Computed properties of CsRbGeF4Br2 (I-4m2)

CsRbGeF4Br2 was derived from Rb2GeF4Br2 (I4/mmm; itself a constructed crystal) by replacing 50% of the Rb by Cs in an ordered pattern.

Method
The geometry is from HSE06 (our DFT code, 420 eV cutoff) under symmetry constraints. Values from r2SCAN (our DFT code) and r2SCAN+SOC (our DFT code) follow a separate relaxation.

Computing times, on virtual CPUs of a shared AMD EPYC server
Method | k-points | One run
HSE06 (our DFT code) | 5×5×5 | 50 s on 4 CPUs
r2SCAN (our DFT code) | 5×5×5 | 45 s on 1 CPU
TM (VASP) | 5×5×5 | not given
r2SCAN+SOC (our DFT code) | 5×5×5 | 94 s on 1 CPU
HSE12s (our DFT code) | 3×3×3 | 68 s on 1 CPU
One run is the wall time to compute the 9-atom cell from scratch, at fixed geometry with those k-points, plus any analysis of its bands, orbitals and charges, which differs between methods. Semilocal runs correct the energies, forces and stresses of HSE12s (our DFT code) for a coarse k-mesh, and a single run's time leaves them out.

The formation energy's elemental references include the Br2 molecule.

Structure
data_CsRbGeF4Br2
_symmetry_space_group_name_H-M 'I-4m2'
_symmetry_Int_Tables_number 119
_cell_length_a 7.355
_cell_length_b 7.355
_cell_length_c 9.29
_cell_angle_alpha 90
_cell_angle_beta 90
_cell_angle_gamma 90
loop_
_atom_site_label
_atom_site_fract_x
_atom_site_fract_y
_atom_site_fract_z
F1 0.245 0 0.0042
Ge1 0 0 0
Br1 0 0 0.2668
Cs1 0 0.5 0.25
Rb1 0.5 0 0.25

Properties
Property | HSE06 | r2SCAN | r2SCAN+SOC
Band gap (eV) | 5.34 | 4.45 | 4.29
Formation energy (eV/atom) | −2.328 | −2.440 | −2.439
Volume per atom (Å³) | 27.92 | 27.03 | 27.03
Harmonic-mean electron mass (m_e) | n/a | 0.632 | 0.632
Harmonic-mean hole mass (m_e) | n/a | n/a | 2.99

In HSE06 the gap is nearly direct. Local-orbital LDA in the program SIESTA disagrees on the volume per atom, giving 24.09 Å³. LDA in the program GPAW disagrees on the volume per atom, giving 24.15 Å³.

Stability
At 0 K, HSE06 finds no imaginary vibration at the zone centre, though local-orbital LDA in the program SIESTA finds it unstable, with imaginary vibration at the zone centre (down to 61i cm⁻¹). Its HSE06 energy of mixing from Rb2GeF4Br2 and Cs2GeF4Br2 in the I4/mmm structure is +5 meV/atom.